Relaxed surfaces of MoAlGa (Cmcm)

Miller indices refer to the conventional cell with roughly a = 3.6 Å, b = 13.7 Å, c = 3.6 Å. A slab's termination, or an adsorbate's site, needn't be the most stable one. Unless it was free, the lattice is the bulk crystal's, which may come from another functional.

A (010) slab (4 Al, 4 Ga and 4 Mo atoms), relaxed in r2SCAN:
12
Lattice="3.6216 0 0 0 3.6864 0 0 0 26.2602" pbc="T T F"
Al 0 0.922 7.301
Mo 1.811 2.765 7.746
Ga 1.811 0.922 9.746
Ga 0 2.765 9.742
Mo 0 0.922 11.828
Al 1.811 2.765 12.228
Al 1.811 0.922 14.032
Mo 0 2.765 14.433
Ga 0 0.922 16.519
Ga 1.811 2.765 16.514
Mo 1.811 0.922 18.514
Al 0 2.765 18.959

A (131) slab (10 Al, 10 Ga and 10 Mo atoms), relaxed in r2SCAN:
30
Lattice="5.1677 0 0 -1.3606 7.7751 0 0 0 23.761" pbc="T T F"
Al 3.247 3.375 7.112
Al 4.543 0.928 7.234
Ga -0.632 5.907 7.354
Ga 1.852 5.934 7.355
Mo 1.972 0.816 7.609
Mo 0.697 3.348 7.599
Mo 3.185 6.995 9.514
Al 0.494 1.757 9.593
Mo 3.095 2.075 9.645
Ga -0.697 4.534 9.602
Ga 1.889 4.593 9.637
Al 0.579 7.294 9.789
Al 3.261 0.474 11.79
Mo 0.588 5.668 11.781
Ga 1.926 3.243 11.869
Ga 4.511 3.244 11.892
Mo 0.681 0.819 11.98
Al 3.176 6.013 11.971
Al -0.671 6.968 13.972
Ga 4.548 1.894 14.124
Mo 3.342 4.413 14.116
Ga 1.966 1.953 14.159
Al 0.775 4.731 14.168
Mo 1.891 7.267 14.247
Mo 0.572 3.139 16.162
Mo -0.703 5.672 16.152
Ga 1.901 0.58 16.407
Ga 4.585 0.554 16.406
Al 1.893 5.559 16.527
Al 3.19 3.113 16.649

A (151) slab (24 Al, 24 Ga and 24 Mo atoms), relaxed in r2SCAN:
72
Lattice="9.4093 0 0 -1.2932 10.2541 0 0 0 25.8039" pbc="T T F"
Ga 8.616 1.915 7.462
Ga 8.31 4.397 7.461
Al 1.688 0.879 7.877
Al 1.114 6.011 7.882
Mo 1.291 3.426 8.227
Al 3.301 7.575 8.244
Mo 0.69 8.543 8.222
Al 3.897 2.428 8.261
Mo 3.413 4.963 8.839
Mo 2.7 10.067 8.845
Ga 6.348 1.508 8.951
Ga 6.016 4.098 8.981
Ga 5.686 6.599 9.099
Ga 5.336 9.252 9.116
Mo 8.826 0.586 9.639
Mo 8.236 5.722 9.621
Al 8.017 8.31 9.789
Al 8.792 3.209 10.01
Al 1.408 4.921 10.408
Mo 1.368 7.517 10.393
Al 0.646 10.037 10.365
Mo 2.04 2.358 10.452
Ga 4.586 1.296 11.003
Ga 3.921 6.426 11.033
Ga 4.295 3.864 11.066
Ga 3.622 8.985 11.08
Mo 6.737 2.849 11.521
Mo 6.088 7.983 11.546
Al 7.374 0.336 11.798
Al 6.733 5.45 11.771
Al -0.683 7.049 12.049
Al -0.022 1.893 12.118
Mo -0.086 4.494 12.436
Mo -0.739 9.615 12.446
Ga 2.769 1.007 12.907
Ga 2.459 3.582 12.897
Ga 2.135 6.134 12.929
Ga 1.8 8.709 12.874
Mo 5.314 0.095 13.368
Mo 4.673 5.228 13.358
Al 5.25 2.696 13.686
Al 4.617 7.794 13.755
Al 7.263 4.253 14.006
Al 6.61 9.393 14.033
Mo 7.9 1.74 14.283
Mo 7.256 6.86 14.258
Ga 0.932 0.725 14.738
Ga 0.313 5.858 14.724
Ga 0.641 3.292 14.801
Ga 0.014 8.417 14.771
Mo 3.188 2.231 15.352
Al 3.289 4.806 15.439
Mo 2.566 7.326 15.411
Al 2.526 9.922 15.396
Al 5.845 1.38 15.794
Al 5.326 6.533 16.015
Mo 5.811 4.003 16.164
Mo 5.108 9.121 16.183
Ga 8.008 5.591 16.688
Ga 7.658 8.244 16.705
Ga 8.621 0.491 16.823
Ga 8.289 3.081 16.853
Mo 1.235 4.776 16.959
Mo 0.521 9.879 16.965
Al 1.33 2.161 17.543
Mo 3.937 1.163 17.577
Mo 3.244 6.3 17.582
Al 0.633 7.268 17.56
Al 3.539 3.709 17.927
Al 2.82 8.832 17.922
Ga 6.327 0.192 18.343
Ga 6.021 2.674 18.342

A (021) slab (10 Al, 10 Ga and 10 Mo atoms), relaxed in r2SCAN:
30
Lattice="3.6216 0 0 -1.8108 7.6828 0 0 0 29.9985" pbc="T T F"
Al 0 5.2 7.359
Ga 1.811 0.537 7.807
Mo 1.811 3.505 8.401
Mo 1.811 6.575 8.792
Ga 0 1.687 9.136
Al 0 4.659 9.839
Al 0 7.16 10.545
Ga 1.811 2.478 10.904
Mo 1.811 5.226 11.612
Mo 0 0.718 11.953
Ga 0 3.402 12.544
Al 0 6.458 13.021
Al 1.811 1.238 13.759
Ga 1.811 4.266 14.191
Mo 1.811 6.981 14.823
Mo 0 2.471 15.175
Ga 0 5.186 15.808
Al 1.811 0.531 16.24
Al 1.811 2.993 16.977
Ga 1.811 6.05 17.455
Mo 0 1.051 18.046
Mo 0 4.226 18.386
Ga 0 6.973 19.095
Al 1.811 2.292 19.453
Al 1.811 4.792 20.16
Ga 0 0.082 20.863
Mo 0 2.876 21.206
Mo 0 5.946 21.598
Ga 1.811 1.232 22.192
Al 1.811 4.252 22.639

A (111) slab (20 Al, 20 Ga and 20 Mo atoms), relaxed in r2SCAN:
60
Lattice="5.1677 0 0 2.538 13.7266 0 0 0 27.2749" pbc="T T F"
Ga 3.227 10.704 7.453
Ga 5.815 10.74 7.478
Al 1.953 8.255 7.842
Al 0.812 1.459 7.981
Mo 3.456 1.291 8.315
Mo 4.566 8.528 8.353
Al 3.294 6.095 8.76
Mo 7.015 12.679 8.949
Al 4.437 12.897 8.868
Mo 5.887 6.106 9.138
Ga 2.021 3.554 9.395
Ga 4.598 3.557 9.393
Ga 3.199 10.246 9.965
Ga 5.768 10.296 9.977
Al 3.211 0.75 10.711
Mo 0.653 1.109 10.688
Al 4.389 7.625 10.74
Mo 1.816 7.95 10.68
Mo 3.251 5.247 11.457
Mo 4.51 12.08 11.513
Al 5.82 5.561 11.591
Al 7.103 12.448 11.558
Ga 1.953 2.994 12.141
Ga 4.539 2.954 12.147
Ga 3.245 9.8 12.516
Ga 5.821 9.777 12.509
Al 0.709 0.28 13.149
Al 1.966 7.138 13.193
Mo 3.3 0.678 13.261
Mo 4.555 7.549 13.292
Mo 5.872 4.719 13.983
Mo 7.127 11.59 14.014
Al 3.293 5.13 14.081
Al 4.55 11.988 14.126
Ga 2.014 2.468 14.759
Ga 4.606 2.491 14.766
Ga 3.306 9.274 15.134
Ga 5.888 9.314 15.128
Al 4.607 6.707 15.684
Al 5.862 13.546 15.717
Mo 0.749 0.187 15.762
Mo 2.008 7.021 15.818
Al 0.87 4.643 16.535
Mo 3.443 4.318 16.595
Mo 4.606 11.159 16.587
Al 7.216 11.518 16.564
Ga 2.06 2.022 17.309
Ga 4.659 1.972 17.298
Ga 3.238 8.714 17.88
Ga 5.829 8.711 17.882
Mo 4.54 6.162 18.137
Mo 5.95 13.316 18.326
Al 3.36 13.098 18.407
Al 1.965 6.172 18.515
Mo 0.693 3.74 18.921
Mo 6.971 10.977 18.96
Al 4.447 10.809 19.294
Al 3.307 4.013 19.433
Ga 4.612 1.528 19.797
Ga 2.032 1.564 19.822
